Relaxed structures from a DFT study of the ligand transfer F* + AlCl2(CH3) → Cl* + AlFCl(CH3), which hands Cl to a top Zn atom (originally bonded to 4 F and 1 O) on fluorinated wurtzite ZnO(10-10), with 11.9 F per nm²

They can include metastable forms and reference structures, such as a clean host or a free molecule. Learned potentials proposed many of the starting structures, and made any amorphous part.

A slab (F32O48Zn64), relaxed in r2SCAN+rVV10 with the first 72 atoms held:
144
Lattice="12.232 0 0 -5.4269 10.9622 0 0 0 30" pbc="T T F"
F 7.604 2.604 6
F 3.189 5.344 6
F -1.225 8.085 6
F 6.592 10.825 6
F 5.708 0.108 6.566
F 1.293 2.848 6.566
F 9.11 5.589 6.566
F 4.696 8.329 6.566
Zn 0.763 1.065 7.164
Zn 8.58 3.806 7.164
Zn 4.166 6.546 7.164
Zn -0.249 9.287 7.164
Zn 6.806 1.475 7.353
Zn 2.391 4.216 7.353
Zn -2.023 6.957 7.353
Zn 5.794 9.697 7.353
O 2.419 0.333 7.753
O 10.237 3.073 7.753
O 5.822 5.814 7.753
O 1.407 8.554 7.753
F 8.484 0.379 7.923
F 4.069 3.119 7.923
F -0.345 5.86 7.923
F 7.472 8.6 7.923
O 11.643 0.29 8.563
Zn 10.093 1.431 8.645
O 7.228 3.031 8.563
Zn 5.678 4.171 8.645
O 2.813 5.771 8.563
Zn 1.264 6.912 8.645
O -1.601 8.512 8.563
Zn -3.151 9.652 8.645
Zn 3.641 1.34 8.679
Zn -0.774 4.081 8.679
Zn 7.043 6.822 8.679
Zn 2.629 9.562 8.679
F 5.519 0.695 8.988
F 1.105 3.436 8.988
F 8.922 6.176 8.988
F 4.507 8.917 8.988
Zn 12.2 0.006 10.413
Zn 7.785 2.747 10.413
Zn 3.371 5.487 10.413
Zn -1.044 8.228 10.413
O 9.46 1.704 10.505
O 5.045 4.444 10.505
O 0.63 7.185 10.505
O -3.784 9.925 10.505
O 3.331 1.725 10.573
O -1.083 4.466 10.573
O 6.734 7.206 10.573
O 2.319 9.947 10.573
Zn 6.114 0.017 10.766
Zn 1.699 2.757 10.766
Zn -2.716 5.498 10.766
Zn 5.102 8.238 10.766
Zn 9.171 0.023 11.44
Zn 10.832 2.724 11.447
Zn 4.756 2.763 11.44
Zn 0.342 5.504 11.44
Zn 6.417 5.465 11.447
Zn -4.073 8.244 11.44
Zn 2.002 8.205 11.447
Zn -2.412 10.946 11.447
O 0.27 1.677 11.48
O 6.446 1.766 11.519
O 8.087 4.417 11.48
O 2.031 4.507 11.519
O -2.384 7.247 11.519
O 3.673 7.158 11.48
O -0.742 9.898 11.48
O 5.433 9.988 11.519
O 2.482 0.295 13.343
O 8.665 0.389 13.307
Zn 0.797 1.326 13.348
O 10.298 3.035 13.341
O 4.251 3.131 13.308
Zn 8.613 4.067 13.347
O 5.884 5.775 13.343
O -0.164 5.87 13.307
Zn 4.2 6.807 13.348
O 1.47 8.516 13.341
O 7.654 8.611 13.308
Zn -0.214 9.548 13.347
Zn 6.988 1.409 13.376
Zn 2.572 4.149 13.376
Zn -1.842 6.89 13.375
Zn 5.976 9.63 13.376
Zn -0.499 4.118 14.05
Zn 2.904 9.599 14.05
Zn 3.915 1.379 14.05
Zn 7.318 6.859 14.051
O 5.551 0.34 14.209
O 1.137 3.08 14.212
O 8.954 5.821 14.21
O 4.54 8.561 14.212
O 11.678 0.333 14.336
O 7.261 3.075 14.336
O 2.848 5.814 14.336
O -1.567 8.556 14.335
Zn 10 1.368 14.421
Zn 5.584 4.109 14.424
Zn 1.17 6.848 14.42
Zn -3.245 9.59 14.424
F 3.321 2.051 15.831
F -1.091 4.79 15.829
F 6.723 7.533 15.83
F 2.31 10.271 15.828
Zn 1.438 2.704 16.108
Zn 9.258 5.443 16.104
Zn 4.839 8.185 16.108
Zn 0.428 10.924 16.104
Zn 0.08 0.058 16.192
Zn 7.899 2.797 16.19
Zn 3.481 5.538 16.192
Zn -0.931 8.278 16.189
O 9.444 1.652 16.267
O 5.027 4.393 16.273
O 0.614 7.133 16.267
O -3.802 9.874 16.273
F 6.284 1.734 16.878
F 1.867 4.478 16.885
F -2.546 7.216 16.879
F 5.269 9.959 16.885
O 0.225 1.71 17.064
O 8.049 4.448 17.061
O 3.628 7.191 17.064
O -0.78 9.929 17.061
Zn 9.024 0.095 17.471
Zn 4.614 2.828 17.47
Zn 0.195 5.576 17.471
Zn 8.016 8.31 17.47
Zn 10.799 2.432 17.661
Zn 6.391 5.165 17.661
Zn 1.969 7.913 17.659
Zn -2.439 10.647 17.661
F 3.513 1.467 18.259
F -0.904 4.213 18.259
F 6.916 6.948 18.258
F 2.499 9.694 18.258
F 9.821 1.229 18.822
F 5.452 3.931 18.822
F 0.993 6.708 18.822
F -3.378 9.413 18.822

A slab (AlCCl2F32H3O48Zn64), relaxed in r2SCAN+rVV10 with the first 72 atoms held:
151
Lattice="12.232 0 0 -5.4269 10.9622 0 0 0 30" pbc="T T F"
F 7.604 2.604 6
F 3.189 5.344 6
F -1.225 8.085 6
F 6.592 10.825 6
F 5.708 0.108 6.566
F 1.293 2.848 6.566
F 9.11 5.589 6.566
F 4.696 8.329 6.566
Zn 0.763 1.065 7.164
Zn 8.58 3.806 7.164
Zn 4.166 6.546 7.164
Zn -0.249 9.287 7.164
Zn 6.806 1.475 7.353
Zn 2.391 4.216 7.353
Zn -2.023 6.957 7.353
Zn 5.794 9.697 7.353
O 2.419 0.333 7.753
O 10.237 3.073 7.753
O 5.822 5.814 7.753
O 1.407 8.554 7.753
F 8.484 0.379 7.923
F 4.069 3.119 7.923
F -0.345 5.86 7.923
F 7.472 8.6 7.923
O 11.643 0.29 8.563
Zn 10.093 1.431 8.645
O 7.228 3.031 8.563
Zn 5.678 4.171 8.645
O 2.813 5.771 8.563
Zn 1.264 6.912 8.645
O -1.601 8.512 8.563
Zn -3.151 9.652 8.645
Zn 3.641 1.34 8.679
Zn -0.774 4.081 8.679
Zn 7.043 6.822 8.679
Zn 2.629 9.562 8.679
F 5.519 0.695 8.988
F 1.105 3.436 8.988
F 8.922 6.176 8.988
F 4.507 8.917 8.988
Zn 12.2 0.006 10.413
Zn 7.785 2.747 10.413
Zn 3.371 5.487 10.413
Zn -1.044 8.228 10.413
O 9.46 1.704 10.505
O 5.045 4.444 10.505
O 0.63 7.185 10.505
O -3.784 9.925 10.505
O 3.331 1.725 10.573
O -1.083 4.466 10.573
O 6.734 7.206 10.573
O 2.319 9.947 10.573
Zn 6.114 0.017 10.766
Zn 1.699 2.757 10.766
Zn -2.716 5.498 10.766
Zn 5.102 8.238 10.766
Zn 9.171 0.023 11.44
Zn 10.832 2.724 11.447
Zn 4.756 2.763 11.44
Zn 0.342 5.504 11.44
Zn 6.417 5.465 11.447
Zn -4.073 8.244 11.44
Zn 2.002 8.205 11.447
Zn -2.412 10.946 11.447
O 0.27 1.677 11.48
O 6.446 1.766 11.519
O 8.087 4.417 11.48
O 2.031 4.507 11.519
O -2.384 7.247 11.519
O 3.673 7.158 11.48
O -0.742 9.898 11.48
O 5.433 9.988 11.519
O 2.482 0.289 13.348
O 8.661 0.395 13.308
Zn 0.803 1.331 13.349
O 10.309 3.032 13.348
O 4.244 3.132 13.308
Zn 8.609 4.035 13.332
O 5.882 5.775 13.341
O -0.155 5.879 13.319
Zn 4.198 6.804 13.345
O 1.472 8.511 13.345
O 7.675 8.615 13.313
Zn -0.214 9.544 13.347
Zn 6.982 1.41 13.373
Zn 2.565 4.153 13.378
Zn -1.843 6.896 13.381
Zn 5.996 9.63 13.367
Zn 7.333 6.853 14.03
Zn 2.906 9.601 14.033
Zn 3.908 1.381 14.054
Zn -0.506 4.132 14.064
O 5.548 0.343 14.2
O 1.128 3.086 14.218
O 8.95 5.787 14.156
O 4.544 8.569 14.181
O 11.672 0.337 14.324
O 7.256 3.068 14.343
O 2.844 5.819 14.339
Zn 9.998 1.367 14.421
Zn 5.581 4.109 14.42
Zn 1.169 6.859 14.445
O -1.536 8.549 14.351
Zn -3.219 9.579 14.449
F 3.314 2.061 15.836
F -1.104 4.864 15.842
F 6.715 7.54 15.795
F 2.299 10.204 15.837
Zn 1.432 2.721 16.118
Zn 9.198 5.411 16.06
Zn 4.859 8.196 16.067
Zn 0.417 10.904 16.081
Zn 0.07 0.081 16.174
Zn 7.881 2.782 16.199
Zn 3.484 5.527 16.188
O 9.435 1.645 16.27
O 5.025 4.378 16.272
O 0.664 7.153 16.334
Zn -0.977 8.218 16.258
O -3.812 9.918 16.283
F -2.786 7.303 16.497
F 6.278 1.708 16.883
F 1.841 4.506 16.872
F 5.269 9.962 16.877
O 3.669 7.193 17.034
O -0.781 9.912 17.044
O 0.22 1.719 17.062
O 8.036 4.431 17.079
Zn 7.964 8.323 17.436
Zn 9.033 0.1 17.467
Zn 4.609 2.811 17.47
Zn 0.134 5.599 17.485
Zn 2.035 7.98 17.572
Zn 10.796 2.416 17.683
Zn 6.375 5.161 17.669
Zn -2.435 10.626 17.66
F 6.864 6.96 18.233
F 3.516 1.443 18.264
F -0.857 4.163 18.277
F 2.504 9.723 18.28
F -1.197 7.054 18.412
F 9.834 1.204 18.838
F 5.408 3.94 18.823
F -3.313 9.31 18.805
Cl 1.438 6.564 19.413
H 0.058 9.883 19.492
Al -0.66 7.496 20.014
C -0.372 9.368 20.355
H -1.315 9.861 20.608
H 0.308 9.516 21.198
Cl -1.495 6.153 21.386

A slab (AlCCl2F32H3O48Zn64), relaxed in r2SCAN+rVV10 with the first 72 atoms held:
151
Lattice="12.232 0 0 -5.4269 10.9622 0 0 0 30" pbc="T T F"
F 7.604 2.604 6
F 3.189 5.344 6
F -1.225 8.085 6
F 6.592 10.825 6
F 5.708 0.108 6.566
F 1.293 2.848 6.566
F 9.11 5.589 6.566
F 4.696 8.329 6.566
Zn 0.763 1.065 7.164
Zn 8.58 3.806 7.164
Zn 4.166 6.546 7.164
Zn -0.249 9.287 7.164
Zn 6.806 1.475 7.353
Zn 2.391 4.216 7.353
Zn -2.023 6.957 7.353
Zn 5.794 9.697 7.353
O 2.419 0.333 7.753
O 10.237 3.073 7.753
O 5.822 5.814 7.753
O 1.407 8.554 7.753
F 8.484 0.379 7.923
F 4.069 3.119 7.923
F -0.345 5.86 7.923
F 7.472 8.6 7.923
O 11.643 0.29 8.563
Zn 10.093 1.431 8.645
O 7.228 3.031 8.563
Zn 5.678 4.171 8.645
O 2.813 5.771 8.563
Zn 1.264 6.912 8.645
O -1.601 8.512 8.563
Zn -3.151 9.652 8.645
Zn 3.641 1.34 8.679
Zn -0.774 4.081 8.679
Zn 7.043 6.822 8.679
Zn 2.629 9.562 8.679
F 5.519 0.695 8.988
F 1.105 3.436 8.988
F 8.922 6.176 8.988
F 4.507 8.917 8.988
Zn 12.2 0.006 10.413
Zn 7.785 2.747 10.413
Zn 3.371 5.487 10.413
Zn -1.044 8.228 10.413
O 9.46 1.704 10.505
O 5.045 4.444 10.505
O 0.63 7.185 10.505
O -3.784 9.925 10.505
O 3.331 1.725 10.573
O -1.083 4.466 10.573
O 6.734 7.206 10.573
O 2.319 9.947 10.573
Zn 6.114 0.017 10.766
Zn 1.699 2.757 10.766
Zn -2.716 5.498 10.766
Zn 5.102 8.238 10.766
Zn 9.171 0.023 11.44
Zn 10.832 2.724 11.447
Zn 4.756 2.763 11.44
Zn 0.342 5.504 11.44
Zn 6.417 5.465 11.447
Zn -4.073 8.244 11.44
Zn 2.002 8.205 11.447
Zn -2.412 10.946 11.447
O 0.27 1.677 11.48
O 6.446 1.766 11.519
O 8.087 4.417 11.48
O 2.031 4.507 11.519
O -2.384 7.247 11.519
O 3.673 7.158 11.48
O -0.742 9.898 11.48
O 5.433 9.988 11.519
O 2.486 0.301 13.345
O 8.658 0.388 13.32
Zn 0.795 1.323 13.342
O 10.293 3.021 13.342
O 4.269 3.124 13.324
Zn 8.599 4.05 13.346
O -0.155 5.859 13.322
Zn 4.225 6.818 13.342
O 1.465 8.501 13.35
O 7.659 8.61 13.308
Zn -0.197 9.553 13.338
Zn 6.975 1.415 13.39
Zn 2.589 4.144 13.37
O 5.895 5.758 13.358
Zn -1.835 6.863 13.355
Zn 6.002 9.663 13.36
Zn -0.491 4.096 14.038
Zn 2.912 9.581 14.047
Zn 3.905 1.393 14.08
Zn 7.309 6.862 14.051
O 4.576 8.59 14.141
O 5.534 0.332 14.229
O 1.148 3.066 14.184
O 8.949 5.82 14.19
O 2.887 5.804 14.293
O -1.595 8.562 14.271
O 11.707 0.331 14.38
Zn 10.008 1.354 14.435
O 7.249 3.081 14.35
Zn 1.225 6.816 14.424
Zn -3.26 9.603 14.404
Zn 5.564 4.112 14.497
F -1.148 4.695 15.83
F 6.723 7.578 15.84
F 2.286 10.173 15.845
F 3.326 2.022 15.892
Zn 1.474 2.718 16.087
Zn 9.202 5.407 16.07
Zn -1.009 8.199 16.064
Zn 4.873 8.29 16.062
Zn 0.401 10.938 16.121
Zn 0.187 0.065 16.224
Zn 7.871 2.807 16.222
Zn 3.526 5.646 16.205
O 9.439 1.668 16.28
O 4.975 4.407 16.349
O 0.539 7.08 16.266
O -3.698 9.852 16.307
F 1.784 4.595 16.596
O 3.353 7.458 16.649
F 6.28 1.731 16.81
F -2.551 7.165 16.856
F 5.34 10 16.927
O 0.252 1.742 17.049
O 8 4.47 17.069
O -0.495 9.666 17.124
Zn 1.788 8.279 17.347
Zn 0.177 5.525 17.368
Zn 9.074 0.153 17.505
Zn 8.035 8.278 17.468
Zn 10.829 2.464 17.633
Zn 4.576 2.833 17.607
Zn -2.212 10.389 17.684
Zn 6.344 5.158 17.77
F 3.939 1.098 18.212
F -0.868 4.239 18.292
F 6.955 6.958 18.29
F 2.512 9.822 18.309
F 4.401 5.952 18.692
F 9.916 1.267 18.847
F -3.236 9.254 18.844
F 5.794 3.651 18.874
Cl 2.638 3.479 19.186
Cl 1.332 6.671 19.25
Al 3.248 5.463 19.839
C 3.581 5.777 21.702
H 3.792 6.831 21.898
H 4.443 5.197 22.039
H 2.726 5.488 22.316

A slab (AlCCl2F32H3O48Zn64), relaxed in r2SCAN+rVV10 with the first 72 atoms held:
151
Lattice="12.232 0 0 -5.4269 10.9622 0 0 0 30" pbc="T T F"
F 7.604 2.604 6
F 3.189 5.344 6
F -1.225 8.085 6
F 6.592 10.825 6
F 5.708 0.108 6.566
F 1.293 2.848 6.566
F 9.11 5.589 6.566
F 4.696 8.329 6.566
Zn 0.763 1.065 7.164
Zn 8.58 3.806 7.164
Zn 4.166 6.546 7.164
Zn -0.249 9.287 7.164
Zn 6.806 1.475 7.353
Zn 2.391 4.216 7.353
Zn -2.023 6.957 7.353
Zn 5.794 9.697 7.353
O 2.419 0.333 7.753
O 10.237 3.073 7.753
O 5.822 5.814 7.753
O 1.407 8.554 7.753
F 8.484 0.379 7.923
F 4.069 3.119 7.923
F -0.345 5.86 7.923
F 7.472 8.6 7.923
O 11.643 0.29 8.563
Zn 10.093 1.431 8.645
O 7.228 3.031 8.563
Zn 5.678 4.171 8.645
O 2.813 5.771 8.563
Zn 1.264 6.912 8.645
O -1.601 8.512 8.563
Zn -3.151 9.652 8.645
Zn 3.641 1.34 8.679
Zn -0.774 4.081 8.679
Zn 7.043 6.822 8.679
Zn 2.629 9.562 8.679
F 5.519 0.695 8.988
F 1.105 3.436 8.988
F 8.922 6.176 8.988
F 4.507 8.917 8.988
Zn 12.2 0.006 10.413
Zn 7.785 2.747 10.413
Zn 3.371 5.487 10.413
Zn -1.044 8.228 10.413
O 9.46 1.704 10.505
O 5.045 4.444 10.505
O 0.63 7.185 10.505
O -3.784 9.925 10.505
O 3.331 1.725 10.573
O -1.083 4.466 10.573
O 6.734 7.206 10.573
O 2.319 9.947 10.573
Zn 6.114 0.017 10.766
Zn 1.699 2.757 10.766
Zn -2.716 5.498 10.766
Zn 5.102 8.238 10.766
Zn 9.171 0.023 11.44
Zn 10.832 2.724 11.447
Zn 4.756 2.763 11.44
Zn 0.342 5.504 11.44
Zn 6.417 5.465 11.447
Zn -4.073 8.244 11.44
Zn 2.002 8.205 11.447
Zn -2.412 10.946 11.447
O 0.27 1.677 11.48
O 6.446 1.766 11.519
O 8.087 4.417 11.48
O 2.031 4.507 11.519
O -2.384 7.247 11.519
O 3.673 7.158 11.48
O -0.742 9.898 11.48
O 5.433 9.988 11.519
O 2.49 0.277 13.347
O 8.663 0.379 13.315
Zn 0.806 1.301 13.333
O 10.292 3.038 13.339
O 4.254 3.138 13.307
Zn 8.613 4.079 13.35
O 5.88 5.78 13.34
O -0.154 5.868 13.316
Zn 4.195 6.816 13.35
O 7.66 8.609 13.314
Zn 7.005 1.428 13.363
Zn 2.578 4.162 13.375
Zn -1.837 6.885 13.375
O 1.466 8.5 13.354
Zn -0.216 9.542 13.35
Zn 5.978 9.62 13.374
Zn 3.928 1.372 14.025
Zn -0.486 4.104 14.026
Zn 7.312 6.861 14.061
Zn 2.888 9.597 14.068
O 5.572 0.351 14.161
O 1.145 3.062 14.176
O 8.954 5.826 14.215
O 4.535 8.568 14.215
O 11.667 0.337 14.317
O 7.265 3.084 14.343
O 2.838 5.829 14.338
O -1.543 8.531 14.349
Zn 9.996 1.369 14.41
Zn 5.582 4.117 14.427
Zn -3.217 9.568 14.439
Zn 1.154 6.853 14.462
F 3.359 2.049 15.808
F -1.076 4.791 15.806
F 6.682 7.48 15.845
F 2.246 10.177 15.87
Zn 5.855 0.031 16.067
Zn 1.468 2.644 16.052
Zn 9.272 5.464 16.109
Zn 4.826 8.196 16.115
Zn 0.055 0.054 16.166
Zn 7.909 2.814 16.194
Zn 3.486 5.566 16.192
Zn -0.923 8.312 16.247
O 9.444 1.648 16.266
O 5.03 4.425 16.275
O -3.854 9.853 16.258
O 0.595 7.114 16.356
F 1.871 4.441 16.762
F 6.286 1.77 16.891
F -2.552 7.241 16.88
F 5.284 9.956 16.888
O -0.94 10.074 16.854
O 0.248 1.702 17.046
O 3.557 7.235 17.04
O 8.06 4.465 17.061
Zn 0.223 5.493 17.412
Zn 9.086 0.144 17.504
Zn 4.604 2.865 17.477
Zn 8.009 8.331 17.492
Zn 10.831 2.439 17.644
Zn -2.526 10.74 17.627
Zn 6.408 5.186 17.667
Zn 1.959 8.041 17.659
F -0.98 4.229 18.227
F 3.444 1.548 18.256
F 6.931 6.964 18.286
F 2.682 9.744 18.332
F 9.901 1.273 18.85
F 5.434 3.977 18.824
F 0.331 8.507 18.793
F -3.423 9.505 18.819
H -2.075 6.342 19.319
Cl 1.461 5.95 19.38
C -1.793 6.861 20.24
Al 0.007 7.553 20.217
H -2.511 7.671 20.394
H -1.927 6.143 21.054
Cl 0.968 8.391 21.878

A slab (ClF31O48Zn64), relaxed in r2SCAN+rVV10 with the first 72 atoms held:
144
Lattice="12.232 0 0 -5.4269 10.9622 0 0 0 30" pbc="T T F"
F 7.604 2.604 6
F 3.189 5.344 6
F -1.225 8.085 6
F 6.592 10.825 6
F 5.708 0.108 6.566
F 1.293 2.848 6.566
F 9.11 5.589 6.566
F 4.696 8.329 6.566
Zn 0.763 1.065 7.164
Zn 8.58 3.806 7.164
Zn 4.166 6.546 7.164
Zn -0.249 9.287 7.164
Zn 6.806 1.475 7.353
Zn 2.391 4.216 7.353
Zn -2.023 6.957 7.353
Zn 5.794 9.697 7.353
O 2.419 0.333 7.753
O 10.237 3.073 7.753
O 5.822 5.814 7.753
O 1.407 8.554 7.753
F 8.484 0.379 7.923
F 4.069 3.119 7.923
F -0.345 5.86 7.923
F 7.472 8.6 7.923
O 11.643 0.29 8.563
Zn 10.093 1.431 8.645
O 7.228 3.031 8.563
Zn 5.678 4.171 8.645
O 2.813 5.771 8.563
Zn 1.264 6.912 8.645
O -1.601 8.512 8.563
Zn -3.151 9.652 8.645
Zn 3.641 1.34 8.679
Zn -0.774 4.081 8.679
Zn 7.043 6.822 8.679
Zn 2.629 9.562 8.679
F 5.519 0.695 8.988
F 1.105 3.436 8.988
F 8.922 6.176 8.988
F 4.507 8.917 8.988
Zn 12.2 0.006 10.413
Zn 7.785 2.747 10.413
Zn 3.371 5.487 10.413
Zn -1.044 8.228 10.413
O 9.46 1.704 10.505
O 5.045 4.444 10.505
O 0.63 7.185 10.505
O -3.784 9.925 10.505
O 3.331 1.725 10.573
O -1.083 4.466 10.573
O 6.734 7.206 10.573
O 2.319 9.947 10.573
Zn 6.114 0.017 10.766
Zn 1.699 2.757 10.766
Zn -2.716 5.498 10.766
Zn 5.102 8.238 10.766
Zn 9.171 0.023 11.44
Zn 10.832 2.724 11.447
Zn 4.756 2.763 11.44
Zn 0.342 5.504 11.44
Zn 6.417 5.465 11.447
Zn -4.073 8.244 11.44
Zn 2.002 8.205 11.447
Zn -2.412 10.946 11.447
O 0.27 1.677 11.48
O 6.446 1.766 11.519
O 8.087 4.417 11.48
O 2.031 4.507 11.519
O -2.384 7.247 11.519
O 3.673 7.158 11.48
O -0.742 9.898 11.48
O 5.433 9.988 11.519
O 2.482 0.291 13.343
O 8.664 0.39 13.306
Zn 0.8 1.325 13.346
O 10.298 3.038 13.342
O 4.249 3.13 13.307
Zn 8.612 4.069 13.348
O 5.883 5.776 13.342
O -0.162 5.874 13.307
Zn 4.199 6.807 13.347
O 1.469 8.515 13.341
O 7.657 8.609 13.31
Zn -0.216 9.548 13.348
Zn 6.986 1.411 13.375
Zn 2.571 4.15 13.376
Zn -1.842 6.891 13.377
Zn 5.979 9.628 13.374
Zn 3.913 1.379 14.05
Zn -0.498 4.121 14.045
Zn 2.904 9.598 14.045
Zn 7.317 6.858 14.053
O 5.55 0.341 14.208
O 1.135 3.08 14.21
O 8.954 5.821 14.212
O 4.54 8.562 14.208
O 11.679 0.332 14.334
O 7.257 3.077 14.334
O 2.846 5.815 14.335
O -1.559 8.551 14.345
Zn 10.002 1.366 14.414
Zn 5.579 4.111 14.425
Zn 1.168 6.852 14.427
Zn -3.238 9.584 14.426
F 3.316 2.049 15.829
F -1.082 4.821 15.821
F 6.718 7.527 15.832
F 2.303 10.261 15.824
Zn 1.433 2.701 16.105
Zn 9.255 5.444 16.109
Zn 4.839 8.188 16.104
Zn 0.426 10.929 16.103
Zn 0.085 0.051 16.187
Zn 7.895 2.8 16.187
Zn 3.467 5.544 16.194
Zn -0.919 8.274 16.204
O 9.438 1.652 16.259
O 5.013 4.399 16.271
O 0.63 7.128 16.285
O -3.799 9.868 16.272
F 6.278 1.741 16.879
F 1.842 4.483 16.881
F -2.543 7.216 16.883
F 5.27 9.96 16.877
O 0.228 1.701 17.062
O 8.033 4.454 17.054
O 3.617 7.202 17.058
O -0.783 9.935 17.059
Zn 9.024 0.101 17.458
Zn 4.608 2.837 17.472
Zn 0.161 5.566 17.47
Zn 8.02 8.311 17.475
Zn 10.794 2.408 17.654
Zn 6.379 5.175 17.658
Zn 1.978 7.932 17.684
Zn -2.438 10.65 17.665
F -0.965 4.191 18.234
F 3.512 1.473 18.259
F 6.915 6.954 18.262
F 2.504 9.724 18.26
F 9.822 1.216 18.822
F 5.414 3.966 18.823
F -3.392 9.429 18.825
Cl 0.839 6.786 19.289
